Relaxed surfaces of MnAl4N5 (I-4)

Miller indices refer to the conventional cell with roughly a = 7.0 Å, c = 4.4 Å. A slab's termination, or an adsorbate's site, needn't be the most stable one. Unless it was free, the lattice is the bulk crystal's, which may come from another functional.

A (121) slab (20 Al, 5 Mn and 25 N atoms, net moment 18 μB), relaxed in r2SCAN with the first 10 atoms held:
50
Lattice="5.4526 0 0 -2.9918 7.7108 0 0 0 25.1419" pbc="T T F"
Mn 0 0 12.236
Al 2.66 1.551 12.222
Al 2.585 4.634 12.228
Al -0.205 6.149 12.242
Al -0.119 3.087 12.254
N 1.699 3.087 12.811
N 4.414 1.544 12.887
N -1.086 4.595 12.872
N 1.574 6.088 12.92
N -1.125 7.659 12.868
Mn 4.575 1.587 7.044
Al 1.848 0.143 7.135
N 0.819 4.711 7.193
Al 1.796 3.191 7.359
Al -0.977 4.762 7.411
Al 1.678 6.299 7.355
N 3.566 3.245 7.731
N -1.975 6.259 7.698
N 0.603 7.695 7.734
N 0.991 1.648 7.776
Al 3.643 0.078 9.707
Al 0.879 1.587 9.713
Al 3.581 3.123 9.739
Mn 0.79 4.69 9.722
Al -1.996 6.248 9.76
N -0.008 0.029 10.129
N 2.676 1.587 10.286
N -0.12 3.025 10.334
N 2.701 4.656 10.318
N -0.239 6.293 10.329
Al 4.445 1.453 14.78
Mn 1.674 3.005 14.791
Al -1.128 4.542 14.769
Al 1.531 6.109 14.788
Al -1.19 7.647 14.764
N 0.799 1.403 15.392
N 3.484 2.971 15.386
N 0.639 4.572 15.388
N -2.103 6.068 15.384
N 0.589 7.612 15.382
Al 0.599 4.459 17.302
Mn -2.144 6.031 17.289
Al 0.493 7.642 17.303
Al 0.851 1.453 17.391
Al 3.502 2.898 17.41
N 2.421 7.435 17.645
N 2.505 4.598 17.666
N -0.473 6.019 17.663
N 2.601 1.399 17.835
N -0.174 2.915 17.783

A (312) slab (28 Al, 7 Mn and 35 N atoms, net moment 28 μB), relaxed in r2SCAN with the first 30 atoms held:
70
Lattice="5.4526 0 0 2.1716 12.7212 0 0 0 23.6023" pbc="T T F"
Al 1.025 2.473 10.247
N 4.699 3.154 10.22
N 6.578 8.189 10.247
N 1.039 0.573 10.302
Al 4.751 5.029 10.27
N 2.933 5.585 10.298
Mn 2.992 7.555 10.267
Al 6.679 10.091 10.274
N 4.898 10.736 10.267
Al 4.965 12.629 10.275
N 3.753 0.419 11.838
Mn 3.812 2.39 11.807
N 1.945 3.023 11.787
Al 2.047 4.925 11.814
N 5.718 5.57 11.807
Al 5.785 7.463 11.815
N 4.03 8.128 11.842
Al 4.017 10.029 11.788
N 2.238 10.709 11.761
Al 2.29 12.584 11.81
N 1.086 0.404 13.347
Al 4.837 4.863 13.328
N 3.058 5.543 13.301
Mn 6.804 9.945 13.347
N 4.937 10.579 13.327
Al 1.152 2.297 13.356
N 4.851 2.962 13.382
Al 3.111 7.418 13.351
N 6.745 7.974 13.378
Al 5.039 12.48 13.354
N 1.071 0.709 7.14
N 4.712 3.211 7.242
N 6.672 8.265 7.187
N 4.936 10.846 7.213
Mn 4.625 5.026 7.278
N 2.971 5.754 7.281
Al 0.878 2.457 7.393
Al 2.829 7.55 7.408
Al 6.508 10.03 7.398
Al 4.816 12.602 7.405
Al 5.706 7.608 8.648
N 3.981 8.299 8.605
N 3.658 0.65 8.737
Al 3.73 2.518 8.705
N 1.955 3.169 8.708
Al 2.006 5.049 8.723
N 5.664 5.697 8.724
Al 3.967 10.159 8.666
N 2.167 10.715 8.723
Mn 2.303 12.698 8.657
N 3.87 0.367 14.889
Al 3.902 2.281 14.929
N 2.133 2.871 14.888
N 5.734 5.496 14.879
Al 5.835 7.374 14.945
N 4.06 8.041 14.922
Al 4.129 9.929 14.916
Al 2.393 12.451 14.925
Mn 2.195 4.909 14.95
N 2.411 10.604 15.023
Al 1.041 2.2 16.199
Al 4.745 4.692 16.207
Al 2.97 7.296 16.219
Al 6.741 9.791 16.203
Mn 5.039 12.398 16.344
N 1.217 0.421 16.384
N 4.879 2.923 16.394
N 6.809 8.024 16.409
N 5.143 10.605 16.363
N 3.19 5.533 16.469
